Relaxed crystal structures

CeNi2P2 (I4/mmm), relaxed in r2SCAN:
{"group": "I4/mmm", "cell": {"a": 3.911, "c": 9.627}, "sites": [["Ce", "2a", 0, 0, 0], ["Ni", "4d", 0, 0.5, 0.25], ["P", "4e", 0, 0, 0.3709]]}

LaNi2P2 (I4/mmm), relaxed in PBE:
{"group": "I4/mmm", "cell": {"a": 4.008, "c": 9.688}, "sites": [["La", "2a", 0, 0, 0], ["Ni", "4d", 0, 0.5, 0.25], ["P", "4e", 0, 0, 0.3684]]}

LaNi2BP2 (I4/mmm), relaxed in r2SCAN:
{"group": "I4/mmm", "cell": {"a": 3.86, "c": 11.872}, "sites": [["La", "2a", 0, 0, 0], ["B", "2b", 0, 0, 0.5], ["Ni", "4d", 0, 0.5, 0.25], ["P", "4e", 0, 0, 0.3488]]}

YNi2BP2 (I4/mmm), relaxed in r2SCAN:
{"group": "I4/mmm", "cell": {"a": 3.7, "c": 12.133}, "sites": [["Y", "2a", 0, 0, 0], ["B", "2b", 0, 0, 0.5], ["Ni", "4d", 0, 0.5, 0.25], ["P", "4e", 0, 0, 0.3531]]}

CaNi2SiP2 (I4/mmm), relaxed in r2SCAN:
{"group": "I4/mmm", "cell": {"a": 3.982, "c": 13.082}, "sites": [["Ca", "2a", 0, 0, 0], ["Si", "2b", 0, 0, 0.5], ["Ni", "4d", 0, 0.5, 0.25], ["P", "4e", 0, 0, 0.3304]]}

Ni2AlP2 (I4/mmm), relaxed in r2SCAN:
{"group": "I4/mmm", "cell": {"a": 3.831, "c": 8.871}, "sites": [["Al", "2a", 0, 0, 0], ["Ni", "4d", 0, 0.5, 0.25], ["P", "4e", 0, 0, 0.3788]]}
